Relaxed structures: Zr3Sc on amorphous SiO2

The learned potential PET-MAD made the oxide and the electrode by melting and quenching. DFT then relaxed the atoms toward forces of 0.1 eV/Å.

A periodic stack of oxide and electrode (O68Sc13Si34Zr38), relaxed in r2SCAN:
153
Lattice="10.5 0 0 0 10.5 0 0 0 25.5184" pbc="T T T"
O 1.911 3.333 0.04
O 4.27 2.134 0.224
Si 2.367 7.472 0.242
O 6.544 7.979 0.294
O 8.535 3.411 0.45
O 1.927 5.908 0.406
O 8.957 9.149 0.371
Si 5.121 8.738 0.539
Si 3.019 2.731 1.022
O 6.737 1.541 1.11
Si 7.919 8.17 1.118
O 8.659 6.725 1.443
O 1.966 8.415 1.493
Si 8.066 2.339 1.589
O 2.251 1.591 1.865
O 9.254 1.294 2.003
O 3.584 3.839 2.067
O 4.905 8.933 2.14
O 7.463 8.676 2.601
O 0.253 9.674 2.881
O 7.648 3.103 2.988
Si 8.899 6.373 2.986
Si 1.757 9.008 2.985
Si 9.946 0.527 3.268
Si 6.001 8.953 3.323
Si 2.155 1.325 3.457
O 9.894 5.12 3.546
O 2.625 10.269 3.589
Si 3.748 3.814 3.673
O 7.521 6.179 3.847
O 9.848 7.443 3.836
O 2.212 7.761 3.934
O 0.6 1.481 3.962
O 6.223 10.416 3.979
O 5.301 3.647 4.061
O 2.996 2.473 4.233
O 3.164 5.216 4.217
O 8.841 0.271 4.407
Si 6.806 3.21 4.356
O 5.514 7.958 4.476
Si 10.305 6.168 4.768
Si 2.672 6.579 4.936
Si 7.364 0.305 5.06
O 6.976 1.892 5.328
O 7.38 4.233 5.498
Si 7.561 5.85 5.453
O 1.181 6.178 5.598
O 9.131 6.156 5.941
O 3.721 6.994 6.082
Si 5.201 7.88 6.148
O 6.444 6.568 6.364
O 7.303 9.987 6.422
Sc 0.112 2.085 6.982
Sc 7.363 2.686 7.465
Sc 10.411 6.735 7.758
Zr 5.381 10.165 7.815
Zr 8.45 9.66 8.31
Zr 2.567 1.597 8.584
Zr 2.018 4.386 8.617
Sc 6.531 5.944 8.572
Zr 3.591 7.6 8.851
Zr 9.412 4.269 9.116
Zr 1.021 9.544 9.204
Zr 4.799 3.141 9.632
Zr 10.149 1.642 9.922
Zr 7.021 1.072 10.007
Zr 6.128 8.521 10.272
Zr 3.971 0.047 10.508
Zr 1.257 6.735 10.458
Zr 8.758 6.827 10.478
Zr 4.605 5.689 11.243
Zr 7.289 4.128 11.264
Zr 9.041 9.665 11.337
Sc 2.255 3.126 11.449
Sc 1.273 0.259 12.126
Zr 10.112 4.596 12.098
Zr 3.354 8.206 12.24
Sc 6.299 0.027 12.745
Zr 5.047 2.835 12.749
Zr 8.933 1.67 12.969
Zr 0.254 7.938 13.045
Zr 7.282 6.754 13.121
Zr 2.07 5.454 13.56
Zr 3.401 0.06 14.277
Zr 0.617 2.91 14.568
Zr 4.884 5.392 14.64
Zr 7.587 3.849 14.709
Zr 5.382 8.44 14.709
Zr 8.356 9.227 14.818
Zr 10.011 6.147 15.196
Zr 0.651 10.311 15.234
Zr 3.555 2.804 15.345
Sc 2.354 7.721 15.316
Sc 6.03 1.146 15.555
Zr 7.268 6.557 16.143
Zr 9.013 1.39 16.45
Zr 1.997 4.835 16.603
Zr 9.554 4.099 17.194
Sc 3.532 9.89 17.331
Zr 1.494 1.903 17.394
Sc 5.75 3.898 17.419
Sc 6.96 9.607 17.646
Sc 10.328 8.34 17.695
O 2.798 0.61 18.74
O 0.906 8.767 19.288
O 7.817 0.371 19.401
Si 4.596 8.627 19.579
O 4.945 4.538 19.689
O 5.46 7.177 19.824
O 5.607 10.037 19.811
Si 8.491 9.306 19.913
O 5.729 2.188 20.017
O 3.017 2.681 20.094
Si 6.541 0.806 20.335
Si 2.768 1.069 20.283
Si 4.514 3.157 20.519
Si 5.283 5.846 20.678
Si 0.682 9.513 20.676
O 1.397 0.484 20.879
O 9.632 9.88 20.926
O 7.423 8.655 21.029
O 3.797 8.684 21.058
O 3.904 0.727 21.423
O 6.549 5.318 21.616
O 3.998 5.934 21.691
O 7.245 1.1 21.81
O 1.102 8.574 21.943
O 4.367 3.435 22.109
Si 4.079 9.79 22.195
Si 6.921 8.661 22.551
O 5.61 9.644 22.744
Si 3.935 4.814 22.873
O 6.354 7.285 23.141
Si 6.548 5.702 23.229
Si 7.604 1.672 23.287
O 8.496 3.037 23.29
O 8.252 8.916 23.425
Si 1.462 9.077 23.416
O 2.94 9.777 23.368
O 2.473 4.848 23.551
O 5.179 5.093 23.898
O 0.226 9.956 24.026
O 6.192 1.852 24.069
O 7.843 5.313 24.131
O 8.493 0.76 24.3
O 1.563 7.829 24.42
Si 9.16 9.802 24.397
Si 8.86 4.085 24.494
O 10.41 4.624 24.506
Si 1.508 4.726 24.861
O 5.219 10.226 25.432
Si 5.614 1.298 25.47
O 3.951 7.773 25.508

A periodic stack of oxide and electrode (O68Sc13Si34Zr38), relaxed in r2SCAN:
153
Lattice="10.5 0 0 0 10.5 0 0 0 26.4085" pbc="T T T"
O 3.161 3.969 0.296
O 0.175 8.074 0.483
O 5.842 9.402 0.531
Si 1.12 6.845 0.966
Si 7.111 8.518 0.961
O 8.432 9.45 1.05
Si 4.742 10.402 1.119
O 0.204 0.09 1.341
O 0.164 5.584 1.366
Si 9.958 9.16 1.459
O 3.509 9.52 1.656
O 2.162 1.814 1.809
Si 2.916 3.281 1.766
O 10.329 2.865 1.87
Si 0.6 1.438 2.139
O 5.484 0.795 2.248
O 2.003 7.437 2.206
Si 0.333 4.337 2.388
O 6.832 7.832 2.38
O 4.316 3.116 2.527
O 1.942 4.241 2.643
Si 3.164 8.415 2.788
O 9.982 8.453 2.927
O 4.391 7.438 3.115
Si 5.092 1.936 3.322
O 0.228 0.981 3.671
O 10.059 4.683 3.725
Si 5.895 7.624 3.729
O 6.398 2.649 3.972
O 2.803 9.33 4.101
O 4.138 1.218 4.418
O 6.442 6.372 4.514
Si 9.514 8.325 4.459
O 8.112 9.034 4.698
O 5.716 8.845 4.84
Si 3.286 0.026 5.114
O 9.534 6.823 5.13
Si 0.341 0.378 5.161
Si 9.579 5.142 5.178
O 8.063 4.468 5.329
O 0.089 9.244 5.331
Si 6.835 3.352 5.364
O 1.87 0.719 5.633
Si 7.02 8.997 6.037
O 5.61 4.168 6.098
O 10.009 1.145 6.299
O 0.022 4.686 6.359
O 7.167 2.225 6.462
Sc 6.748 6.043 6.452
O 3.928 10.017 6.479
Zr 3.668 5.005 6.941
Zr 4.453 8.063 7.202
Sc 8.305 0.913 7.511
Sc 1.131 1.624 7.649
Sc 10.031 8.141 7.618
Zr 5.865 2.983 8.114
Sc 0.261 4.701 8.348
Zr 4.183 0.391 8.483
Zr 7.118 8.629 8.605
Si 8.19 6.096 8.834
Sc 2.338 6.969 9.213
Zr 3.185 3.267 9.388
Sc 5.214 5.84 9.402
Zr 8.274 3.567 9.986
Zr 1.666 9.917 9.96
Zr 6.619 0.966 10.238
Zr 9.279 10.063 10.361
Zr 10.093 7.145 10.536
Zr 4.639 8.753 10.625
Zr 0.487 2.176 10.722
Sc 5.643 3.51 11.503
Zr 1.845 4.798 11.467
Zr 7.2 6.553 11.524
Zr 3.56 0.999 11.654
Zr 1.947 7.81 12.18
Zr 7.118 9.441 12.452
Zr 9.474 5.053 12.601
Zr 4.405 6.154 12.62
Sc 8.406 1.832 12.68
Zr 0.711 10.483 13.003
Zr 9.579 7.93 13.728
Zr 3.27 3.155 13.84
Sc 4.085 9.02 13.865
Zr 0.285 2.972 14.052
Zr 6.772 4.567 14.073
Zr 5.731 1.235 14.288
Zr 1.647 5.62 14.356
Zr 6.8 7.448 14.691
Zr 8.222 10.416 15.123
Sc 1.329 8.479 15.651
Zr 9.455 5.706 15.792
Zr 4.201 6.468 15.837
Sc 3.135 0.87 15.908
Zr 8.171 2.847 15.986
Zr 0.164 0.883 16.169
Zr 4.951 3.452 16.25
Zr 5.54 9.324 16.475
Zr 1.695 3.55 16.666
Zr 6.872 5.457 17.138
Sc 8.611 8.364 17.119
Zr 6.427 0.995 17.58
O 1.031 3.397 18.903
O 6.851 5.748 19.743
O 3.195 2.159 19.802
O 5.765 1.091 19.907
Si 1.612 2.233 20.018
O 9.354 4.392 20.131
O 0.955 0.759 20.151
Si 0.466 4.35 20.185
O 0.774 8.5 20.199
Si 4.676 2.307 20.382
O 5.263 3.785 20.424
O 1.011 5.842 20.517
Si 8.295 5.534 20.575
O 9.129 6.908 20.764
Si 0.233 7.188 21.004
Si 5.997 5.064 21.053
Si 0.889 9.903 21.053
O 1.133 3.263 21.217
Si 5.671 0.441 21.456
O 4.881 9.54 21.604
O 4.662 1.667 21.902
O 7.434 4.926 21.855
O 4.918 5.792 21.99
O 2.242 9.809 21.958
O 10.013 9.838 21.961
O 7.047 0.496 22.285
O 0.386 7.533 22.611
Si 3.62 9.301 22.64
O 3.564 7.735 23.034
Si 9.947 8.748 23.216
O 0.621 1.721 23.279
Si 4.593 6.536 23.412
O 8.582 7.973 23.634
Si 7.126 0.603 23.925
O 6.003 7.163 23.914
O 3.938 10.133 23.984
O 8.597 1.175 24.333
Si 10.209 0.897 24.407
O 5.838 1.47 24.423
O 3.114 2.064 24.371
O 10.409 9.762 24.422
Si 1.547 2.461 24.457
O 3.893 5.517 24.487
Si 7.215 8.041 24.533
O 6.885 9.622 24.498
O 1.603 4.082 24.635
Si 4.289 1.019 24.749
Si 2.697 4.977 25.487
O 0.575 1.691 25.59
O 2.046 6.314 26.141
O 7.386 7.552 26.072
O 4.193 0.839 26.342

A periodic stack of oxide and electrode (O68Sc13Si34Zr38), relaxed in r2SCAN:
153
Lattice="10.5 0 0 0 10.5 0 0 0 26.9037" pbc="T T T"
O 3.51 6.61 0.003
O 4.226 2.218 0.106
O 3.149 9.163 0.091
O 1.057 1.666 0.37
Si 2.945 5.16 0.388
O 1.388 5.282 0.874
Si 0.365 6.555 0.925
Si 1.722 9.215 0.851
O 1.306 7.777 1.403
O 6.192 8.348 1.4
O 3.89 4.402 1.49
Si 4.114 2.783 1.649
Si 1.451 1.377 1.925
O 9.634 6.518 1.975
O 1.775 10.293 2.044
O 2.755 2.222 2.308
O 5.333 2.28 2.602
O 6.882 0.15 2.677
Si 6.615 9.041 2.801
O 0.223 1.765 2.896
O 8.005 8.324 3.241
Si 9.145 7.189 3.373
Si 6.346 1.419 3.558
O 5.353 8.872 3.848
O 10.467 7.775 4.143
O 7.431 2.403 4.222
O 10.356 4.012 4.243
O 8.54 5.968 4.253
Si 0.203 2.435 4.368
O 2.016 6.021 4.487
O 3.23 0.07 4.599
O 4.251 4.397 4.608
O 5.706 0.678 4.914
Si 4.677 9.884 4.938
O 1.692 2.252 4.966
Si 9.467 5.004 5.161
Si 0.937 7.042 5.223
Si 3.335 5.592 5.287
O 9.637 1.773 5.385
Si 2.589 1.125 5.681
Si 8.13 2.345 5.782
O 4.096 6.868 5.871
Si 4.294 3.577 6.038
O 10.449 5.99 6.026
O 8.488 4.068 6.066
O 1.82 8.052 6.109
O 3.898 2.025 6.218
O 4.426 9.267 6.434
O 3.132 4.596 6.681
O 1.86 0.441 6.899
O 5.629 3.754 6.905
Si 3.329 7.973 6.931
Sc 6.019 1.623 7.497
Sc 7.381 4.578 7.9
Sc 4.196 4.999 8.622
Zr 1.288 10.434 8.758
Zr 4.623 9.447 9.049
Zr 8.915 2.015 9.214
Zr 2.475 7.59 9.631
Zr 7.5 10.095 9.603
Zr 9.566 7.439 9.668
Zr 1.056 4.931 9.84
Zr 6.353 6.868 9.848
Zr 3.539 1.874 10.093
Zr 6.248 2.806 10.413
Zr 8.728 4.772 10.691
Zr 0.835 1.985 11.099
Zr 9.913 9.991 11.295
Zr 3.462 4.54 11.562
Zr 2.533 9.93 11.66
Sc 5.536 0.189 12.008
Zr 7.678 8.182 12.117
Zr 0.951 7.068 12.225
Sc 4.295 7.64 12.224
Sc 8.497 2.251 12.335
Sc 6.366 5.296 12.535
Zr 0.875 4.102 13.075
Zr 3.121 1.971 13.553
Zr 5.747 2.821 13.876
Zr 9.144 5.907 13.871
Sc 0.425 0.629 13.968
Zr 3.426 5.442 14.341
Zr 7.556 0.186 14.42
Zr 6.418 7.504 14.743
Zr 1.99 8.486 14.805
Zr 4.633 10.036 14.939
Zr 9.421 8.496 14.98
Zr 8.386 3.384 15.339
Zr 0.833 2.938 15.912
Zr 5.826 5.038 16.144
Zr 0.904 5.904 16.149
Zr 2.349 0.375 16.742
Zr 6.08 1.716 16.688
Zr 3.586 3.403 16.714
Zr 9.662 0.557 16.784
Zr 3.791 7.552 16.797
Zr 8.505 6.325 16.902
Sc 6.894 9.258 17.174
Zr 0.666 8.485 17.799
Sc 9.584 3.427 18.344
Si 7.828 1.179 18.67
Sc 6.159 3.738 18.793
Sc 4.566 0.977 19.087
Sc 0.746 0.851 19.354
O 0.609 9.38 19.988
O 0.06 2.71 20.116
O 5.419 2.556 20.326
O 7.831 1.4 20.423
Si 6.453 1.661 21.2
O 0.494 7.047 21.195
O 5.605 0.215 21.267
O 1.469 4.564 21.363
Si 0.455 8.664 21.425
Si 0.423 3.321 21.548
Si 1.358 6 22.088
O 9.549 9.106 22.106
O 9.665 3.923 22.435
O 2.813 6.644 22.386
O 1.135 2.174 22.492
O 4.342 8.769 22.519
O 1.686 8.998 22.472
Si 5.572 9.779 22.624
O 6.702 2.218 22.7
O 6.961 8.952 22.746
Si 2.953 8.132 23.027
Si 8.489 9.039 23.311
O 0.596 5.809 23.518
O 5.349 0.331 23.854
Si 10.063 4.605 23.88
Si 6.01 1.813 24.109
Si 1.193 2.157 24.12
O 8.544 10.392 24.189
O 8.845 7.787 24.261
O 5.011 2.978 24.584
O 2.959 8.01 24.639
O 0.513 0.843 24.74
O 2.69 2.07 24.695
O 0.372 3.45 24.684
O 8.854 5.23 24.757
O 7.034 1.653 25.338
Si 8.868 6.711 25.461
Si 7.989 0.396 25.624
Si 3.748 2.884 25.59
O 5.298 8.139 25.813
O 3.066 4.303 25.921
Si 3.719 7.966 26.064
Si 0.21 0.669 26.311
O 10.215 6.78 26.361
O 7.585 7.007 26.415
O 7.312 9.66 26.379
O 9.155 0.95 26.575
Si 6.609 8.267 26.742
O 0.566 9.648 26.704

A periodic stack of oxide and electrode (O68Sc13Si34Zr38), relaxed in r2SCAN:
153
Lattice="10.5 0 0 0 10.5 0 0 0 25.9575" pbc="T T T"
Si 1.628 2.341 0.07
Si 7.666 4.183 0.265
O 6.316 5.049 0.308
O 3.982 8.756 0.41
O 0.297 2.925 0.803
Si 4.813 5.348 0.809
O 8.431 9.025 0.905
O 7.386 2.769 0.994
O 8.922 4.846 1.039
O 2.79 2.094 1.143
O 0.966 5.387 1.475
Si 10.316 4.254 1.599
O 4.268 4.135 1.697
O 4.819 6.668 1.733
Si 3.891 7.984 1.873
O 5.252 1.715 2.051
O 2.34 7.572 2.089
Si 3.916 2.638 2.152
O 10.209 7.561 2.229
Si 9.296 8.892 2.262
Si 6.689 2.369 2.378
Si 1.05 6.698 2.443
O 10.27 10.175 2.477
O 7.675 1.361 3.165
O 10.127 3.957 3.204
O 4.375 8.801 3.173
O 6.449 3.662 3.387
O 8.244 8.896 3.474
O 1.47 1.25 3.638
O 3.505 2.676 3.703
Si 0.368 0.123 3.917
O 1.097 6.042 3.943
Si 0.444 4.635 4.434
Si 8.233 1.383 4.679
Si 2.294 2.199 4.664
O 9.739 0.934 4.808
Si 4.749 8.787 4.775
O 0.822 9.38 4.811
O 8.526 6.709 4.911
Si 7.857 8.179 4.867
Si 6.499 3.545 5.004
O 1.538 3.61 5.015
O 6.256 8.191 4.965
O 4.769 10.367 5.216
O 8.028 2.903 5.287
O 5.456 2.404 5.515
O 7.236 0.466 5.574
O 10.102 4.954 5.808
O 3.764 8.004 5.755
Si 5.688 0.892 6.019
O 2.545 1.449 6.038
O 6.463 4.772 6.005
O 8.621 8.918 6.128
Si 9.427 6.512 6.343
Zr 0.287 8.898 6.7
Sc 8.398 4.22 7.141
Si 2.4 0.523 7.52
Sc 1.279 5.446 7.545
O 5.914 0.771 7.622
Sc 5.297 5.269 7.644
Zr 3.212 8.15 7.747
Zr 7.796 10.038 7.757
Sc 10.078 1.585 8.232
Zr 8.763 6.88 8.917
Sc 4.582 0.453 9.183
Zr 5.931 7.914 9.393
Sc 2.271 2.752 9.505
Zr 7.472 2.058 9.642
Zr 0.876 10.129 9.607
Zr 9.99 4.299 9.781
Zr 3.582 5.808 9.949
Zr 6.862 4.956 10.292
Zr 1.09 7.153 10.27
Zr 8.512 9.671 10.751
Zr 3.348 9.035 10.969
Zr 10.171 1.797 11.503
Zr 4.694 3.248 11.501
Zr 9.138 6.381 11.902
Zr 1.782 4.251 12.171
Zr 6.25 7.471 12.151
Sc 6.093 0.358 12.368
Zr 2.703 1.312 12.372
Zr 0.638 9.364 12.671
Zr 7.792 3.5 12.837
Zr 3.247 6.82 12.849
Zr 8.246 8.794 13.64
Zr 5.475 5.095 13.934
Zr 3.456 9.682 14.068
Zr 8.962 1.034 14.222
Sc 0.551 6.558 14.194
Sc 4.755 2.16 14.726
Zr 10.348 3.603 14.773
Zr 8.185 6.099 14.912
Zr 5.413 7.877 15.027
Zr 2.65 4.602 15.219
Zr 1.706 0.981 15.466
Zr 10.048 9.1 15.954
Sc 6.803 0.116 16.122
Zr 7.449 3.529 16.104
Zr 2.441 7.837 16.276
Zr 9.68 1.442 16.987
Sc 0.229 5.635 17.02
Sc 4.904 5.605 17.1
Zr 4.114 9.851 17.131
Sc 4.971 2.397 17.744
Zr 1.96 2.862 17.745
O 6.469 4.358 17.986
Zr 1.282 10.225 18.388
Si 3.764 4.54 19.192
Si 6.518 4.193 19.613
O 1.462 1.528 19.724
O 2.255 3.968 19.768
O 7.728 3.149 19.909
O 5.06 3.489 19.917
O 10.308 3.427 20.534
O 6.776 5.557 20.477
Si 1.356 2.875 20.596
O 0.261 9.332 20.592
O 9.175 1.063 20.69
O 8.854 7.164 20.7
Si 8.916 2.661 20.861
Si 9.907 8.131 21.437
Si 7.616 6.451 21.528
Si 9.987 10.498 21.565
O 1.82 2.865 22.143
O 9.07 9.317 22.223
O 6.748 7.607 22.291
O 8.507 2.917 22.396
O 0.294 7.303 22.506
O 8.298 5.529 22.663
O 0.353 0.652 22.767
O 2.546 5.138 23.161
Si 8.876 4.179 23.333
Si 1.556 3.87 23.379
O 10.484 4.262 23.484
Si 6.371 8.407 23.656
O 5.024 9.381 23.724
O 3.322 7.532 23.989
Si 0.445 7.643 24.107
O 1.174 9.092 24.198
Si 0.535 0.066 24.295
O 7.477 9.322 24.343
Si 2.756 6.105 24.44
O 8.123 3.922 24.713
O 2.034 3.339 24.826
O 5.78 7.407 24.828
O 9.507 7.784 24.821
O 1.241 6.494 24.907
Si 4.409 8.346 24.854
O 9.61 10.471 25.029
O 1.442 0.95 25.25
Si 8.738 9.142 25.291
O 3.731 5.523 25.571

A periodic stack of oxide and electrode (O68Sc13Si34Zr38), relaxed in r2SCAN:
153
Lattice="10.5 0 0 0 10.5 0 0 0 25.8355" pbc="T T T"
O 9.557 0.915 0.06
Si 0.592 0.423 0.364
O 5.526 4.336 0.551
Si 0.698 6.055 0.717
O 1.353 1.829 0.779
O 7.784 9.6 0.762
Si 0.407 3.15 1.051
O 4.594 8.28 1.239
O 0.949 4.618 1.445
O 0.934 9.848 1.522
O 0.524 7.242 1.824
Si 5.449 5.184 1.899
O 6.744 6.244 1.901
O 4.025 5.925 2.125
O 9.888 2.751 2.252
Si 7.586 10.01 2.311
O 6.167 0.345 2.37
Si 1.086 8.592 2.541
Si 4.036 7.513 2.557
O 8.954 0.228 2.877
O 2.615 8.192 2.937
O 8.777 4.907 3.106
O 6.056 4.409 3.232
Si 7.309 5.498 3.266
O 7.359 8.787 3.366
Si 9.538 3.58 3.596
Si 5.481 0.676 3.805
O 5.021 7.536 3.847
O 4.356 1.832 3.878
O 0.296 9.15 3.874
Si 10.029 0.082 4.131
O 0.605 1.289 4.421
O 0.367 3.918 4.422
Si 6.509 7.918 4.425
O 7.285 6.474 4.535
O 4.86 9.92 4.626
O 6.727 1.127 4.682
O 8.62 2.778 4.664
Si 0.967 2.676 5.306
O 2.543 3.061 5.287
Si 3.806 2.1 5.405
O 9.044 0.21 5.46
Si 8.032 1.511 5.458
O 6.495 8.337 5.993
O 3.252 0.718 6.089
Si 4.261 9.908 6.234
O 5.022 2.643 6.336
O 0.433 2.691 6.817
O 7.559 1.806 6.989
Sc 5.042 7.3 7.134
O 5.571 0.167 7.153
Si 5.79 1.924 7.632
Sc 7.314 9.324 7.709
Sc 0.742 3.637 8.541
Sc 9.441 6.804 8.652
Zr 2.527 8.226 8.835
Zr 6.774 4.966 8.92
Zr 8.37 1.946 9.037
Zr 4.908 10.269 9.343
Zr 3.84 5.427 9.563
Zr 2.528 1.118 10.029
Zr 5.806 7.677 10.004
Zr 10.379 9.505 9.984
Zr 5.418 2.597 10.19
Zr 9.081 4.495 10.613
Zr 0.96 6.423 10.841
Zr 7.578 10.218 10.932
Zr 10.413 1.853 11.391
Zr 2.378 3.711 11.412
Zr 8.594 7.4 11.558
Zr 2.326 9.185 11.761
Zr 6.104 5.311 11.857
Zr 4.748 0.475 12.354
Zr 7.554 2.554 12.399
Zr 3.491 6.492 12.566
Zr 9.96 9.661 13.133
Zr 0.072 4.224 13.326
Zr 4.58 3.32 13.445
Zr 6.207 8.178 13.379
Zr 1.981 1.38 13.732
Zr 8.04 5.728 14.116
Sc 0.713 7.086 14.255
Zr 7.223 0.182 14.355
Sc 9.656 1.818 14.741
Sc 3.439 8.787 14.718
Zr 2.417 4.51 15.031
Zr 5.124 6.021 15.282
Zr 6.857 3.191 15.445
Sc 4.477 1.095 15.572
Zr 0.764 9.781 16.015
Zr 8.532 8.008 16.141
Zr 9.999 5.176 16.304
Zr 5.862 9.04 16.631
Sc 1.05 2.402 16.982
Sc 2.489 6.902 17.065
Si 8.879 2.932 17.261
Zr 4.058 3.514 17.282
Zr 8.65 0.189 17.4
Sc 7.023 5.108 17.773
Sc 3.105 0.294 18.106
Zr 6.373 1.937 18.241
O 2.34 2.411 18.691
Zr 0.013 8.507 18.652
O 1.591 6.905 18.92
Sc 7.593 7.926 19.276
O 7.091 3.543 19.46
O 6.993 6.033 19.695
Si 9.752 0.41 20.121
Si 1.809 2.097 20.207
O 2.629 0.591 20.339
O 0.25 1.744 20.356
Si 7.569 4.705 20.476
Si 2.095 6.806 20.451
O 9.211 7.579 20.47
O 0.446 9.687 20.636
O 9.157 4.96 20.733
O 3.227 5.657 20.714
O 2.666 8.32 20.804
Si 2 9.769 21.128
O 2.116 3.285 21.273
Si 9.721 6.34 21.405
O 0.845 6.381 21.387
O 8.749 0.453 21.459
O 4.524 3.547 21.819
Si 3.166 4.428 21.801
O 6.95 4.421 21.937
O 6.589 1.767 22.258
Si 5.971 3.267 22.49
O 2.259 10.142 22.665
Si 7.972 1.007 22.751
O 9.267 6.305 22.969
O 2.833 5.183 23.232
O 8.862 2.115 23.55
O 1.927 7.773 23.67
O 7.738 10.354 23.881
O 5.775 3.501 24.057
Si 2.116 9.35 24.065
Si 2.746 6.464 24.247
Si 8.749 6.38 24.503
O 4.231 6.987 24.679
O 8.258 7.899 24.691
O 7.565 5.307 24.83
O 0.936 10.136 24.823
O 5.896 8.975 24.899
Si 7.465 9.242 25.041
O 3.388 9.456 25.046
Si 9.009 2.263 25.152
Si 6.667 4.03 25.278
O 10.138 3.374 25.467
Si 4.539 8.393 25.463
O 9.927 6.13 25.576
O 2.029 6.165 25.65
O 7.611 2.799 25.783

A periodic stack of oxide and electrode (O68Sc13Si34Zr38), relaxed in r2SCAN:
153
Lattice="10.5 0 0 0 10.5 0 0 0 24.3436" pbc="T T T"
O 9.062 3.146 0.165
O 7.718 0.018 0.349
O 5.234 9.748 0.308
Si 6.646 5.22 0.362
Si 3.86 6.219 0.468
O 2.956 4.873 0.666
Si 0.272 7.568 0.703
Si 3.988 0.204 0.8
O 0.62 5.974 0.842
O 9.173 7.705 0.92
O 5.336 5.891 0.962
O 0.906 3.286 1.204
Si 1.538 4.773 1.432
O 7.848 5.448 1.428
Si 9.879 2.806 1.492
O 3.303 7.315 1.485
O 4.442 1.512 1.64
Si 8.152 0.523 1.845
O 9.651 1.211 1.814
O 1.025 8.355 1.911
O 3.097 9.911 1.869
Si 8.351 6.863 2.021
O 7.205 1.762 2.276
Si 2.592 8.469 2.333
O 7.005 7.634 2.46
O 9.363 3.752 2.717
Si 4.347 2.292 3.033
O 5.462 3.541 3.019
O 7.989 9.923 3.045
O 1.698 4.89 3.074
O 9.354 6.806 3.316
O 2.788 2.53 3.351
Si 6.635 2.5 3.586
Si 7.041 8.724 3.65
O 2.99 8.334 3.9
O 5.538 9.189 3.974
Si 1.87 3.663 4.122
O 5.375 1.554 4.213
Si 9.242 3.746 4.331
O 7.867 2.862 4.573
O 0.309 3.2 4.68
Si 9.019 6.831 4.913
Si 4.174 8.92 4.873
O 7.713 7.907 4.955
O 8.88 5.149 5.115
O 2.612 3.782 5.514
O 3.712 10.292 5.617
O 4.649 7.886 6.036
O 9.955 7.147 6.167
Zr 5.36 1.055 6.56
Sc 1.188 2.582 6.776
Zr 4.093 3.966 7.074
Zr 6.341 8.756 7.242
Sc 9.402 5.484 7.588
Zr 3.582 6.838 7.605
Zr 2.93 10.046 7.64
Zr 8.235 0.869 7.882
Zr 0.622 7.98 7.991
Si 1.711 4.825 8.231
Zr 6.677 3.252 9.115
Zr 3.032 2.345 9.228
Zr 10.025 3.242 9.222
Zr 0.586 0.557 9.355
Sc 6.301 6.674 9.416
Zr 5.672 0.268 9.509
Zr 8.551 8.682 9.742
Zr 3.43 8.18 10.119
Sc 4.067 4.988 10.249
Zr 1.181 5.942 10.558
Zr 8.393 1.175 10.829
Zr 8.724 5.363 10.832
Zr 0.603 8.661 11.182
Sc 2.823 0.417 11.682
Zr 0.995 2.976 11.657
Sc 5.774 8.778 11.911
Zr 5.621 2.21 11.957
Zr 8.591 7.752 12.707
Zr 6.224 5.359 12.783
Zr 3.556 3.771 12.929
Zr 10.301 0.325 13.039
Zr 3.562 6.807 13.141
Sc 8.708 3.203 13.257
Zr 7.507 0.262 13.668
Sc 0.613 5.692 13.69
Zr 1.699 8.931 14.143
Sc 4.339 0.171 14.424
Sc 1.913 1.878 14.619
Zr 6.494 7.891 14.717
Zr 6.078 3.07 15.025
Zr 8.449 5.617 15.37
Sc 9.395 8.837 15.459
Zr 3.161 4.834 15.579
Zr 9.381 1.447 15.925
Zr 3.761 8.176 16.199
Zr 0.493 3.885 16.334
Zr 6.425 10.448 16.408
Zr 5.718 5.907 16.668
Zr 1.019 6.752 16.67
Zr 1.73 10.46 17.067
Sc 4.194 1.972 17.29
O 6.317 1.855 17.5
Sc 7.725 8.193 18.072
O 8.75 1.948 18.216
Si 4.789 9.47 18.252
Si 10.384 1.738 18.51
O 6.377 6.75 18.589
O 2.653 1.19 18.679
O 0.235 3.465 18.735
Si 7.255 1.969 18.835
O 1.383 5.92 18.967
O 4.554 2.622 19.434
O 6.974 3.394 19.574
Si 1.161 4.374 19.711
O 7.622 8.814 19.946
O 5.1 9.742 19.908
O 7.086 0.892 20.029
O 10.44 1.104 20.037
Si 3.135 2.001 19.975
O 5.025 5.149 19.984
Si 6.069 6.397 20.131
Si 5.53 3.659 20.241
O 2.274 3.343 20.267
Si 1.344 6.645 20.496
Si 6.613 9.904 20.542
O 7.463 5.871 20.774
O 2.839 6.995 20.905
O 0.426 7.913 20.855
O 0.788 5.21 21.089
O 5.366 7.397 21.199
O 3.505 1.215 21.321
Si 10.477 0.682 21.585
O 5.391 3.413 21.831
Si 3.931 7.6 21.919
O 1.391 0.03 21.971
O 9.55 9.898 22.002
Si 8.175 5.94 22.211
Si 10.125 8.382 22.208
O 3.617 9.151 22.227
O 6.62 9.849 22.214
Si 2.938 0.105 22.35
O 10.249 2.073 22.408
O 7.716 2.458 22.412
O 9.125 4.636 22.406
O 8.946 7.323 22.388
Si 9.105 3.1 22.902
Si 6.255 2.767 23.021
O 7.018 5.962 23.331
O 3.841 6.75 23.294
O 5.679 1.362 23.493
O 0.565 8.181 23.559
Si 6.398 10.421 23.708
O 3.073 0.604 23.876
O 6.322 3.69 24.337
